Relaxed point defects in LiAlSiTe4 (I-4)

Each is one defect in a periodic cell, named by the atoms that it adds and removes. Nearby atoms may have rearranged, and its site needn't be the most stable one. Unless it was free, the lattice is the bulk crystal's, which may come from another functional.

Li in place of one Te atom (Al8Li9Si8Te31, charge +2, atomic moments summing to 0.5 μB), loosely relaxed in r2SCAN+rVV10:
56
Lattice="-12.8503 0 0 0 -12.8503 0 -6.4251 -6.4251 10.6569" pbc="T T T"
Al -3.185 -3.231 0.102
Al -3.268 -9.588 0.222
Li -12.784 -6.511 0.276
Te -8.106 -8.035 1.177
Te -7.842 -1.789 1.166
Te -11.142 -4.635 1.449
Te -1.562 -1.636 1.432
Te -4.913 -11.145 1.525
Te -4.748 -4.736 1.576
Te -1.79 -8.005 1.688
Li -9.668 -12.78 2.165
Si -6.584 -9.557 2.534
Si -12.753 -3.11 2.634
Si -6.429 -3.239 2.696
Te -14.097 -11.489 3.658
Si -13.576 -9.018 3.761
Te -11.263 -8.003 3.824
Te -5.02 -14.369 3.864
Te -8.15 -11.096 3.87
Te -5.102 -8.052 3.89
Te -8.01 -4.804 3.88
Te -14.197 -4.719 3.895
Te -11.233 -14.428 4.007
Li -3.304 -9.938 4.905
Al -6.599 -12.79 5.235
Li -3.303 -3.256 5.202
Al -12.664 -6.331 5.296
Al -6.462 -6.34 5.326
Li -9.636 -16.134 5.519
Al -12.759 -12.86 5.492
Li -9.72 -9.515 5.578
Te -14.52 -7.936 6.284
Te -4.954 -11.249 6.573
Te -8.031 -14.304 6.8
Te -4.87 -4.869 6.78
Te -14.603 -14.41 6.858
Te -8.027 -7.762 6.889
Te -11.264 -11.334 6.977
Te -11.4 -4.837 7.007
Si -16.105 -6.486 7.849
Si -16.3 -12.745 7.885
Si -9.594 -12.842 8.133
Si -9.661 -6.289 8.129
Te -14.628 -11.252 9.035
Te -17.53 -8.219 8.996
Te -17.629 -14.454 9.135
Te -11.08 -8.071 9.229
Te -11.127 -14.438 9.335
Te -8.162 -17.515 9.358
Te -8.062 -11.279 9.379
Al -15.224 -15.414 9.492
Te -15.13 -17.967 9.8
Li -6.923 -7.045 9.802
Li -12.703 -19.093 10.358
Al -16.031 -9.663 10.534
Li -12.79 -12.674 10.626

Li in place of one Te atom (Al8Li9Si8Te31, charge -2, atomic moments summing to 0.5 μB), relaxed in r2SCAN+rVV10:
56
Lattice="-12.8503 0 0 0 -12.8503 0 -6.4251 -6.4251 10.6569" pbc="T T T"
Al -9.838 -10.175 0.136
Li -12.836 -6.545 0.082
Li -6.492 -6.429 0.132
Li -12.394 -12.186 0.417
Te -8.123 -8.316 1.321
Te -1.513 -1.611 1.265
Te -4.865 -11.203 1.442
Te -1.646 -8.317 1.436
Te -11.223 -4.665 1.4
Te -4.771 -4.608 1.385
Te -7.992 -1.687 1.369
Si -12.972 -10.137 2.476
Li -10.532 -11.357 2.578
Si -6.472 -9.631 2.629
Si -6.393 -3.158 2.65
Si -12.848 -3.129 2.682
Te -11.28 -13.961 3.688
Te -11.461 -8.327 3.701
Te -4.909 -8.002 3.803
Te -14.414 -4.984 3.753
Te -7.903 -4.807 3.821
Te -4.937 -14.411 3.956
Te -7.976 -11.215 3.988
Te -14.636 -11.271 4.094
Li -9.719 -15.887 5.045
Al -12.849 -6.584 5.116
Al -12.956 -12.782 5.329
Al -6.374 -6.397 5.264
Li -15.979 -3.283 5.257
Al -6.506 -12.891 5.421
Li -9.712 -9.562 5.437
Li -3.403 -9.61 5.477
Te -11.194 -5.005 6.498
Te -14.433 -7.993 6.698
Te -7.939 -7.911 6.735
Te -4.775 -4.929 6.727
Te -14.447 -14.394 6.782
Te -8.133 -14.404 6.795
Te -11.335 -11.321 6.839
Te -4.915 -11.416 6.922
Si -15.933 -6.402 7.942
Si -9.583 -6.385 7.895
Si -9.742 -12.87 8.024
Si -16.098 -12.955 8.072
Te -14.444 -17.582 9.033
Te -11.105 -8.011 9.088
Te -8.159 -17.634 9.221
Te -11.261 -14.478 9.242
Te -14.579 -11.253 9.197
Te -8.184 -11.32 9.264
Te -17.512 -14.592 9.354
Te -17.502 -7.811 9.355
Li -12.849 -6.399 10.504
Al -9.734 -16.088 10.643
Al -16.07 -9.62 10.622
Al -9.586 -9.536 10.598

Li in place of one Si atom (Al8Li9Si7Te32, charge -3), relaxed in r2SCAN+rVV10:
56
Lattice="-12.8503 0 0 0 -12.8503 0 -6.4251 -6.4251 10.6569" pbc="T T T"
Al -9.637 -9.83 0.043
Li -0.147 -6.483 0.029
Li -12.702 -12.793 0.061
Al -3.198 -9.427 0.051
Te -4.828 -11.074 1.361
Te -8.012 -8.188 1.357
Te -11.272 -4.706 1.374
Te -1.582 -1.746 1.37
Te -11.04 -11.297 1.49
Te -1.794 -7.951 1.489
Te -4.775 -4.739 1.487
Te -8.076 -1.705 1.471
Li -12.845 -9.628 2.688
Si -6.426 -9.634 2.658
Si -12.856 -3.226 2.676
Si -6.431 -3.218 2.664
Te -14.547 -11.443 3.82
Te -4.921 -14.416 3.851
Te -7.921 -11.217 3.943
Te -11.177 -7.822 3.857
Te -7.952 -4.864 3.851
Te -11.414 -14.47 3.958
Te -4.945 -8.062 3.967
Te -14.304 -4.813 3.977
Li -16.042 -16.022 5.342
Al -13.067 -12.841 5.263
Al -6.419 -12.838 5.338
Li -15.992 -9.784 5.297
Li -9.698 -9.488 5.296
Al -12.656 -6.427 5.297
Al -6.454 -6.434 5.346
Li -9.658 -3.245 5.339
Te -11.299 -11.361 6.604
Te -14.413 -7.918 6.641
Te -8.033 -14.354 6.745
Te -4.817 -4.93 6.74
Te -4.844 -11.396 6.846
Te -14.455 -14.396 6.891
Te -8.017 -7.884 6.86
Te -11.246 -4.867 6.903
Si -9.71 -12.822 7.899
Si -16.005 -6.455 7.92
Si -16.096 -12.917 8.08
Si -9.616 -6.359 8.089
Te -14.508 -17.668 9.088
Te -11.189 -14.454 9.097
Te -8.188 -11.222 9.126
Te -17.54 -8.055 9.138
Te -14.565 -11.243 9.238
Te -11.149 -8.031 9.246
Te -8.142 -17.628 9.369
Te -17.561 -14.508 9.362
Li -12.808 -12.866 10.647
Al -9.64 -9.665 10.641
Al -16.081 -9.623 10.638
Li -12.885 -19.252 10.655

Li in place of one Si atom (Al8Li9Si7Te32, charge -2, atomic moments summing to 0.6 μB), relaxed in r2SCAN+rVV10:
56
Lattice="-12.8503 0 0 0 -12.8503 0 -6.4251 -6.4251 10.6569" pbc="T T T"
Li -6.436 -12.845 0.039
Li -0.127 -6.484 0.015
Li -12.745 -12.753 0.083
Al -9.633 -9.756 0.066
Al -3.201 -9.453 0.067
Te -4.822 -11.074 1.397
Te -7.995 -8.161 1.388
Te -11.266 -4.714 1.365
Te -1.589 -1.75 1.356
Te -11.027 -11.265 1.546
Te -1.832 -7.906 1.501
Te -4.779 -4.744 1.473
Te -8.068 -1.718 1.468
Si -12.857 -3.233 2.649
Li -12.916 -9.597 2.687
Si -6.423 -9.63 2.687
Si -6.426 -3.226 2.663
Te -4.92 -14.428 3.848
Te -14.517 -11.468 3.797
Te -11.166 -7.829 3.817
Te -11.402 -14.481 3.922
Te -7.94 -4.854 3.873
Te -14.322 -4.811 3.947
Te -7.917 -11.221 3.957
Te -4.945 -8.05 3.986
Li -16.047 -16.023 5.328
Al -13.022 -12.868 5.263
Al -6.411 -12.848 5.337
Li -15.966 -9.752 5.268
Li -9.705 -9.523 5.31
Al -12.725 -6.46 5.26
Li -9.652 -3.232 5.328
Al -6.447 -6.421 5.369
Te -11.302 -11.378 6.631
Te -8.029 -14.356 6.743
Te -14.413 -7.932 6.681
Te -4.803 -11.391 6.803
Te -11.27 -4.899 6.824
Te -4.802 -4.916 6.757
Te -14.446 -14.415 6.871
Te -8.03 -7.877 6.858
Si -9.703 -12.843 7.913
Si -16.003 -6.437 7.942
Si -16.077 -12.918 8.057
Si -9.645 -6.364 8.075
Te -11.186 -14.483 9.106
Te -8.18 -11.229 9.119
Te -14.51 -17.675 9.171
Te -14.566 -11.249 9.23
Te -17.542 -8.017 9.18
Te -11.162 -8.035 9.24
Te -8.163 -17.618 9.337
Te -17.566 -14.507 9.325
Li -12.802 -12.867 10.633
Al -9.644 -9.671 10.626
Al -16.077 -9.627 10.636

Al in place of one Te atom (Al9Li8Si8Te31, charge +1), loosely relaxed in r2SCAN+rVV10:
56
Lattice="-12.8503 0 0 0 -12.8503 0 -6.4251 -6.4251 10.6569" pbc="T T T"
Al -3.308 -9.585 0.055
Li -6.512 -6.354 0.116
Al -3.149 -3.15 0.208
Al -9.623 -2.987 0.236
Al -12.011 -11.084 0.366
Li -12.776 -6.515 0.36
Te -8.279 -8.245 1.315
Te -4.897 -11.151 1.435
Te -1.381 -1.643 1.365
Te -1.723 -8.21 1.573
Te -11.138 -4.621 1.578
Te -4.783 -4.613 1.594
Te -7.926 -1.553 1.587
Si -13.035 -10.019 2.49
Si -6.583 -9.63 2.564
Si -12.766 -3.119 2.782
Si -6.364 -3.093 2.822
Te -11.476 -8.325 3.711
Te -5.053 -7.96 3.688
Te -8.016 -11.205 3.917
Te -11.296 -14.304 3.996
Te -14.502 -11.412 3.988
Te -14.235 -4.764 4.022
Te -7.936 -4.719 3.955
Te -4.85 -14.341 4.055
Li -3.222 -9.474 5.096
Al -12.783 -6.597 5.279
Al -6.401 -6.375 5.265
Li -9.621 -15.961 5.433
Al -6.436 -12.701 5.377
Li -9.69 -9.585 5.358
Li -15.939 -15.969 5.486
Al -12.842 -12.761 5.457
Te -4.824 -11.081 6.736
Te -11.076 -5.099 6.733
Te -4.813 -4.899 6.722
Te -7.994 -14.227 6.829
Te -14.49 -7.978 6.778
Te -7.909 -7.953 6.755
Te -11.247 -11.233 6.907
Te -14.47 -14.14 6.971
Si -15.995 -6.327 7.967
Si -9.665 -12.811 8.069
Si -16.093 -12.568 8.08
Si -9.43 -6.454 8.11
Li -6.359 -9.456 8.581
Te -14.454 -17.505 8.998
Te -11.205 -14.444 9.22
Te -17.618 -14.242 9.172
Te -7.97 -17.469 9.323
Te -14.612 -10.963 9.338
Te -10.98 -8.003 9.32
Te -8.174 -11.38 9.555
Te -17.518 -7.436 9.75
Al -16.241 -16.159 10.367
Li -12.871 -6.36 10.533

Al in place of one Te atom (Al9Li8Si8Te31, charge -1), relaxed in r2SCAN+rVV10:
56
Lattice="-12.8503 0 0 0 -12.8503 0 -6.4251 -6.4251 10.6569" pbc="T T T"
Al -3.148 -9.638 0.095
Li -12.839 -6.47 0.052
Al -9.706 -9.787 0.227
Al -11.715 -11.212 1.001
Te -7.989 -8.134 1.428
Te -11.232 -4.657 1.41
Te -4.829 -4.725 1.427
Te -8.027 -1.717 1.392
Te -1.689 -1.684 1.409
Te -4.789 -11.126 1.503
Te -1.559 -8.178 1.539
Si -12.844 -3.125 2.606
Si -12.785 -9.791 2.709
Si -6.419 -9.604 2.696
Si -6.44 -3.219 2.653
Te -11.378 -14.255 3.762
Te -4.946 -14.435 3.863
Te -7.972 -11.225 3.884
Te -11.319 -8.049 3.903
Te -14.286 -4.768 3.86
Te -7.935 -4.813 3.911
Te -4.907 -8.018 3.956
Te -14.437 -11.167 4.102
Li -9.694 -15.957 5.236
Al -6.473 -12.863 5.31
Al -12.769 -6.391 5.274
Li -3.201 -3.197 5.289
Al -12.923 -12.836 5.361
Li -9.63 -9.602 5.407
Al -6.396 -6.381 5.36
Li -16.111 -9.569 5.525
Te -14.395 -7.829 6.723
Te -11.254 -4.854 6.742
Te -14.431 -14.414 6.806
Te -8.012 -14.395 6.775
Te -11.23 -11.406 6.791
Te -4.853 -11.414 6.783
Te -8 -7.873 6.802
Te -4.794 -4.874 6.795
Si -16.075 -12.909 8.009
Si -9.615 -12.892 8.023
Si -9.655 -6.36 7.979
Si -15.976 -6.35 8.009
Te -17.475 -8.105 9.059
Te -14.536 -11.259 9.161
Te -8.129 -11.256 9.246
Te -11.159 -8.029 9.165
Te -8.115 -17.716 9.32
Te -14.511 -17.604 9.257
Te -17.503 -14.483 9.33
Te -11.092 -14.517 9.262
Li -6.524 -6.741 10.412
Li -12.837 -12.881 10.611
Al -16.027 -9.651 10.59
Al -9.675 -9.639 10.628
Li -12.806 -19.243 10.653

Al in place of one Te atom (Al9Li8Si8Te31, charge -3), loosely relaxed in r2SCAN+rVV10:
56
Lattice="-12.8503 0 0 0 -12.8503 0 -6.4251 -6.4251 10.6569" pbc="T T T"
Al -3.381 -3.266 0.006
Al -9.918 -9.93 0.117
Li -0.113 -6.601 0.097
Al -2.911 -9.49 0.23
Al -11.879 -11.433 0.999
Te -8.074 -8.27 1.296
Te -11.258 -4.667 1.286
Te -1.705 -1.645 1.271
Te -4.718 -11.111 1.382
Te -8.039 -1.74 1.488
Te -4.831 -4.828 1.567
Te -1.749 -7.905 1.924
Si -12.803 -9.68 2.537
Si -12.818 -3.078 2.5
Si -6.443 -9.656 2.586
Si -6.462 -3.285 2.718
Te -11.325 -14.342 3.78
Te -4.943 -14.462 3.868
Te -7.958 -11.224 3.878
Te -11.23 -8.076 3.89
Te -14.195 -4.676 3.869
Te -14.368 -11.162 4.028
Te -5.074 -8.039 3.954
Te -8.005 -4.837 3.98
Al -12.65 -6.361 5.245
Li -15.997 -16.011 5.306
Al -12.897 -12.866 5.273
Al -6.434 -12.828 5.297
Li -3.269 -9.587 5.333
Li -9.76 -16.041 5.378
Al -6.523 -6.439 5.47
Li -9.536 -9.511 5.558
Te -14.412 -7.828 6.54
Te -7.982 -14.375 6.734
Te -11.184 -11.462 6.698
Te -4.835 -11.334 6.735
Te -4.75 -4.922 6.692
Te -14.404 -14.362 6.808
Te -11.258 -4.923 6.869
Te -8.029 -7.771 7.096
Si -15.926 -6.382 7.918
Si -9.605 -12.912 8.012
Si -16.041 -12.819 8.007
Si -9.769 -6.307 8.556
Te -14.436 -11.169 9.12
Te -11.411 -8.345 9.124
Te -17.396 -8.074 9.082
Te -14.529 -17.627 9.215
Te -10.995 -14.574 9.293
Te -17.5 -14.425 9.26
Te -8.176 -11.28 9.292
Te -7.337 -17.02 9.683
Li -6.942 -6.84 9.783
Li -12.839 -12.929 10.606
Al -15.964 -9.645 10.588
Li -12.807 -6.488 10.604

Al in place of one Te atom (Al9Li8Si8Te31, charge +2, atomic moments summing to 0.5 μB), relaxed in r2SCAN+rVV10:
56
Lattice="-12.8503 0 0 0 -12.8503 0 -6.4251 -6.4251 10.6569" pbc="T T T"
Al -3.321 -9.573 0.055
Li -6.486 -6.331 0.118
Al -3.123 -3.136 0.233
Al -9.641 -2.986 0.245
Al -12.076 -11.142 0.314
Li -12.758 -6.503 0.332
Te -8.269 -8.234 1.329
Te -4.892 -11.152 1.432
Te -1.372 -1.61 1.423
Te -1.723 -8.172 1.558
Te -11.161 -4.611 1.58
Te -4.769 -4.61 1.597
Te -7.939 -1.553 1.584
Si -13.008 -9.907 2.508
Si -6.572 -9.642 2.577
Si -12.764 -3.116 2.822
Si -6.373 -3.099 2.81
Te -11.448 -8.263 3.72
Te -5.039 -7.969 3.696
Te -14.424 -11.433 3.918
Te -8.026 -11.207 3.912
Te -7.947 -4.733 3.93
Te -11.265 -14.325 4.026
Te -4.864 -14.348 4.043
Te -14.259 -4.77 4.027
Li -3.198 -9.494 5.065
Al -12.806 -6.574 5.309
Al -6.405 -6.368 5.252
Al -6.445 -12.707 5.361
Li -9.693 -9.591 5.363
Li -15.968 -15.963 5.485
Li -9.6 -15.981 5.456
Al -12.796 -12.768 5.473
Te -4.789 -11.115 6.705
Te -7.928 -7.94 6.731
Te -4.823 -4.9 6.729
Te -8.004 -14.204 6.836
Te -14.493 -7.996 6.79
Te -11.103 -5.083 6.765
Te -14.46 -14.157 6.946
Te -11.255 -11.209 6.929
Si -16.026 -6.349 7.963
Si -9.664 -12.784 8.088
Si -16.08 -12.601 8.078
Si -9.446 -6.464 8.111
Li -6.352 -9.479 8.479
Te -14.479 -17.559 9.052
Te -17.646 -14.29 9.143
Te -11.209 -14.432 9.219
Te -7.99 -17.458 9.313
Te -10.972 -8.017 9.332
Te -14.636 -10.988 9.358
Te -8.152 -11.354 9.557
Te -17.563 -7.457 9.731
Al -16.202 -16.111 10.381
Li -12.857 -6.397 10.555

Al in place of one Te atom (Al9Li8Si8Te31, charge -2, atomic moments summing to 0.3 μB), loosely relaxed in r2SCAN+rVV10:
56
Lattice="-12.8503 0 0 0 -12.8503 0 -6.4251 -6.4251 10.6569" pbc="T T T"
Al -9.746 -9.881 0.007
Li -0.087 -6.598 0.105
Al -2.947 -9.491 0.228
Al -11.877 -10.996 0.905
Te -8.076 -8.268 1.347
Te -11.261 -4.68 1.312
Te -1.691 -1.672 1.258
Te -4.726 -11.128 1.383
Te -8.01 -1.761 1.506
Te -4.809 -4.836 1.571
Te -1.798 -7.873 1.905
Si -12.829 -3.093 2.506
Si -6.433 -9.686 2.612
Si -12.902 -9.59 2.648
Si -6.431 -3.296 2.734
Te -11.331 -14.289 3.69
Te -4.921 -14.477 3.897
Te -7.947 -11.266 3.88
Te -11.276 -8.071 3.924
Te -14.215 -4.672 3.894
Te -14.396 -11.189 4.005
Te -5.068 -8.062 3.964
Te -7.986 -4.844 3.983
Li -16.005 -16.025 5.346
Li -9.763 -16.005 5.299
Al -12.874 -12.862 5.261
Al -6.418 -12.85 5.325
Al -12.686 -6.34 5.286
Li -3.282 -9.606 5.358
Li -9.535 -9.568 5.508
Al -6.527 -6.463 5.47
Te -14.422 -7.849 6.571
Te -7.997 -14.393 6.727
Te -11.187 -11.461 6.703
Te -4.764 -4.944 6.711
Te -14.389 -14.352 6.793
Te -4.841 -11.338 6.786
Te -11.198 -4.928 6.847
Te -8.045 -7.834 7.05
Si -15.944 -6.397 7.933
Si -9.611 -12.926 8.007
Si -16.008 -12.807 8
Si -9.778 -6.378 8.524
Te -14.431 -11.164 9.135
Te -11.425 -8.367 9.105
Te -14.458 -17.652 9.163
Te -17.466 -14.43 9.244
Te -17.4 -7.999 9.22
Te -11.014 -14.58 9.286
Te -8.181 -11.301 9.29
Te -7.35 -17.036 9.685
Li -7.062 -6.894 9.664
Li -12.835 -12.929 10.632
Al -15.958 -9.657 10.624
Al -9.81 -9.707 10.646
Li -12.787 -6.525 10.621

Si in place of one Li atom (Al8Li7Si9Te32, charge +3), relaxed in r2SCAN+rVV10:
56
Lattice="-12.8503 0 0 0 -12.8503 0 -6.4251 -6.4251 10.6569" pbc="T T T"
Si -12.846 -0.005 -0.001
Li -12.839 -6.426 0.118
Li -6.404 -6.43 0.061
Al -3.251 -9.684 0.151
Al -9.61 -3.166 0.154
Te -11.312 -11.271 1.404
Te -8.187 -8.223 1.413
Te -4.674 -4.615 1.446
Te -1.513 -1.591 1.421
Te -4.874 -11.236 1.459
Te -1.624 -8.181 1.505
Te -11.212 -4.68 1.52
Te -7.99 -1.611 1.459
Si -6.521 -9.694 2.626
Si -6.352 -3.144 2.645
Si -12.975 -9.718 2.766
Si -12.706 -3.141 2.787
Te -4.971 -8.018 3.701
Te -7.904 -4.816 3.729
Te -4.875 -14.405 3.923
Te -7.998 -11.287 3.904
Te -11.384 -8.129 3.909
Te -14.318 -4.721 3.916
Te -11.271 -14.344 3.988
Te -14.413 -11.366 3.966
Li -3.284 -9.601 5.201
Al -6.436 -6.427 5.167
Al -6.429 -12.828 5.343
Al -12.856 -6.435 5.327
Li -9.541 -3.229 5.258
Li -16.031 -15.982 5.42
Li -9.662 -9.711 5.415
Al -12.845 -12.846 5.474
Te -7.916 -7.997 6.674
Te -14.562 -7.902 6.734
Te -11.148 -4.959 6.732
Te -4.933 -4.866 6.661
Te -7.991 -14.384 6.77
Te -4.838 -11.27 6.75
Te -14.447 -14.313 6.915
Te -11.248 -11.373 6.921
Si -9.566 -6.559 7.876
Si -16.147 -6.301 7.877
Si -9.595 -12.913 8.043
Si -16.103 -12.762 8.024
Te -14.6 -17.647 9.12
Te -11.099 -8.056 9.142
Te -8.02 -17.754 9.246
Te -11.084 -14.585 9.232
Te -17.663 -14.405 9.17
Te -8.039 -11.282 9.205
Te -14.618 -11.113 9.242
Te -17.701 -7.965 9.238
Al -16.123 -16.041 10.475
Al -9.581 -9.651 10.511
Li -12.852 -6.424 10.531

One interstitial Li atom (Al16Li17Si16Te64, charge +1), relaxed in r2SCAN+rVV10:
113
Lattice="0 -12.8503 -10.6569 -12.8503 0 -10.6569 12.8503 0 -10.6569" pbc="T T T"
Te -1.507 -11.264 -28.094
Al -0.005 -12.846 -26.649
Te -4.824 -11.361 -25.221
Te 1.606 -11.352 -25.223
Te -1.588 -7.932 -25.224
Si 3.21 -6.426 -23.977
Te -8.13 -11.234 -22.759
Te -1.702 -11.229 -22.78
Te 1.718 -8.065 -22.781
Te -4.718 -8.041 -22.792
Te -1.709 -4.812 -22.795
Te 4.708 -11.247 -22.733
Al -3.23 -9.655 -21.375
Li 0.067 -6.379 -21.413
Li -6.42 -12.841 -21.299
Li -0.006 -12.84 -21.301
Al 9.636 -9.651 -21.297
Al -9.632 -9.65 -21.312
Al 3.214 -9.634 -21.306
Li 6.424 -6.423 -21.293
Li -0.007 -0.01 -21.301
Te -1.528 -8.164 -20.022
Te -4.906 -4.691 -20.028
Te -11.228 -11.146 -19.873
Te -4.77 -11.137 -19.866
Te 1.611 -11.13 -19.858
Te 8.032 -11.145 -19.863
Te -8.026 -8.137 -19.865
Te 4.797 -8.132 -19.863
Te 1.598 -4.715 -19.867
Te -1.661 -1.715 -19.872
Si -6.422 -9.661 -18.671
Li -3.226 -6.431 -18.651
Si -0.01 -3.193 -18.677
Si 0.019 -9.635 -18.62
Si 6.416 -9.639 -18.645
Si -6.449 -3.217 -18.625
Te -7.919 -11.254 -17.44
Te 4.917 -11.261 -17.427
Te -1.505 -11.24 -17.428
Te -11.347 -8.031 -17.439
Te 1.494 -7.982 -17.43
Te 7.919 -8.019 -17.435
Te -7.924 -4.871 -17.433
Te 4.917 -4.821 -17.438
Te -4.925 -1.613 -17.436
Te 1.487 -1.601 -17.444
Te -4.949 -8.117 -17.269
Te -1.485 -4.739 -17.279
Al 0.011 -12.845 -15.984
Li -9.627 -9.633 -15.992
Li 3.202 -9.632 -15.995
Li 9.634 -9.64 -16.001
Al 6.411 -6.426 -16.002
Li -9.627 -3.221 -15.995
Li 3.2 -3.217 -15.995
Li -3.161 -9.71 -15.868
Al -6.441 -6.41 -15.92
Al 0.01 -6.438 -15.924
Li -3.262 -3.144 -15.881
Te 4.819 -7.925 -14.553
Te -11.249 -4.924 -14.552
Te 8.01 -4.923 -14.564
Te 4.813 -1.5 -14.564
Te -4.856 -11.358 -14.515
Te 1.594 -11.342 -14.539
Te -8.016 -7.938 -14.517
Te -1.598 -7.927 -14.506
Te -4.83 -4.92 -14.507
Te 1.586 -4.91 -14.521
Te -8.02 -1.51 -14.54
Te -1.575 -1.493 -14.519
Si 9.637 -6.428 -13.369
Si -3.214 -6.424 -13.273
Si 3.209 -6.424 -13.323
Si -3.214 -0.002 -13.32
Si 3.21 0 -13.32
Si 9.634 -0.001 -13.32
Te -1.715 -11.242 -12.092
Te -4.718 -8.049 -12.076
Te 1.721 -8.035 -12.08
Te -8.149 -4.817 -12.078
Te -1.71 -4.798 -12.076
Te 4.702 -4.786 -12.126
Te -11.145 -1.617 -12.102
Te -4.714 -1.61 -12.089
Te 1.711 -1.603 -12.077
Te 8.123 -1.625 -12.124
Li 6.353 -6.476 -10.762
Al -9.645 -3.201 -10.654
Al 3.205 -3.216 -10.652
Al 9.651 -3.202 -10.722
Li -0.001 -6.429 -10.64
Al -3.214 -3.198 -10.637
Li 6.429 -0.012 -10.647
Te -1.624 -8.141 -9.209
Te -4.806 -4.708 -9.207
Te 1.621 -4.718 -9.209
Te -8.051 -1.704 -9.213
Te -1.61 -1.705 -9.201
Te 4.808 -1.72 -9.203
Si -0.002 -9.646 -7.999
Si -6.427 -3.205 -7.997
Si 0.006 -3.212 -7.986
Te -1.496 -4.834 -6.776
Te -4.922 -1.589 -6.775
Te 1.506 -1.591 -6.768
Al 0.013 -6.426 -5.344
Li -3.21 -3.215 -5.341
Al -6.424 -0.006 -5.331
Al 6.412 -0.008 -5.33
Te -1.605 -1.492 -3.905
Si 3.213 -0.001 -2.664

Si in place of one Al atom (Al15Li16Si17Te64, charge +1), relaxed in r2SCAN+rVV10:
112
Lattice="0 -12.8503 -10.6569 -12.8503 0 -10.6569 12.8503 0 -10.6569" pbc="T T T"
Te -1.446 -11.311 -28.059
Te 1.538 -11.404 -25.228
Te -4.818 -11.325 -25.224
Te -1.585 -7.93 -25.196
Si -3.195 -12.78 -23.98
Si -3.213 -6.429 -23.977
Si 3.207 -6.439 -23.982
Te -8.122 -11.24 -22.769
Te 4.652 -11.232 -22.821
Te 1.695 -8.062 -22.765
Te -4.718 -8.047 -22.762
Te -1.714 -4.807 -22.756
Te -1.691 -11.204 -22.737
Li 6.403 -12.837 -21.332
Al 9.643 -9.656 -21.323
Al -3.219 -9.614 -21.294
Al 3.194 -9.644 -21.305
Li -6.425 -6.428 -21.314
Li 0.016 -6.405 -21.295
Te -11.2 -11.163 -19.896
Te 8.058 -11.156 -19.868
Te -4.806 -11.141 -19.875
Te 1.621 -11.148 -19.853
Te 4.819 -8.155 -19.889
Te -8.046 -8.132 -19.867
Te -1.613 -8.12 -19.863
Te -4.806 -4.722 -19.869
Te -1.65 -1.689 -19.896
Te 1.623 -4.656 -19.814
Si -12.777 -9.655 -18.655
Si -6.428 -9.64 -18.653
Si -0.072 -3.197 -18.658
Si 6.414 -3.209 -18.651
Si -0.003 -9.636 -18.648
Si 6.436 -9.644 -18.649
Te -7.928 -11.265 -17.43
Te -1.499 -11.251 -17.422
Te 4.934 -11.25 -17.417
Te -11.327 -8.035 -17.405
Te -4.925 -8.027 -17.431
Te 1.503 -8.01 -17.443
Te 7.925 -8.009 -17.438
Te -7.925 -4.826 -17.427
Te -1.523 -4.818 -17.409
Te 4.925 -4.844 -17.439
Te -4.927 -1.587 -17.438
Te 1.447 -1.542 -17.405
Al -6.424 -12.845 -15.981
Li -9.608 -9.64 -15.979
Li -3.219 -9.644 -15.98
Li 3.206 -9.632 -15.989
Li 9.642 -9.609 -15.984
Al -6.424 -6.428 -15.992
Al 0.007 -6.429 -15.991
Al 6.425 -6.426 -15.977
Al 12.844 -6.424 -15.987
Li -9.633 -3.209 -15.981
Li -3.247 -3.214 -15.992
Li 3.21 -3.244 -15.985
Al -6.426 -0.008 -15.983
Si 0 -0.003 -15.987
Te -1.6 -7.919 -14.557
Te -11.251 -4.932 -14.552
Te -1.542 -1.454 -14.576
Te 4.815 -1.526 -14.566
Te -4.843 -11.346 -14.533
Te 1.597 -11.347 -14.549
Te -8.005 -7.93 -14.532
Te 4.825 -7.931 -14.546
Te -4.845 -4.921 -14.534
Te 1.584 -4.924 -14.542
Te 8.023 -4.924 -14.542
Te -8.007 -1.508 -14.536
Si 3.217 -12.849 -13.332
Si -3.206 -6.413 -13.327
Si 3.211 -6.427 -13.323
Si 3.192 -0.076 -13.318
Te -4.652 -1.623 -12.164
Te -1.708 -11.232 -12.121
Te -4.692 -8.028 -12.084
Te 1.712 -8.047 -12.1
Te -8.157 -4.822 -12.085
Te -1.694 -4.79 -12.111
Te 4.714 -4.809 -12.104
Te 1.686 -1.652 -12.078
Te -11.142 -1.619 -12.119
Te 8.122 -1.612 -12.11
Al 3.24 -9.632 -10.678
Li -6.425 -6.426 -10.656
Al -9.64 -3.194 -10.666
Al 9.611 -3.221 -10.677
Li -6.402 -0.017 -10.678
Li -0.016 -6.448 -10.638
Al -3.193 -3.211 -10.649
Al 3.216 -3.242 -10.637
Li -0.001 -0.001 -10.626
Te -1.623 -8.194 -9.153
Te -4.819 -4.697 -9.233
Te 1.61 -4.733 -9.204
Te -8.059 -1.693 -9.209
Te -1.622 -1.706 -9.196
Te 4.799 -1.711 -9.218
Si 0 -3.219 -7.988
Si 6.424 -3.214 -8.001
Te -1.506 -4.844 -6.78
Te -4.936 -1.602 -6.761
Te 1.498 -1.602 -6.769
Li -3.209 -3.22 -5.33
Al 0.001 -0.002 -5.328
Te -1.598 -1.505 -3.893
Si -3.216 -0.005 -2.674
Li 0.001 0 -0.029
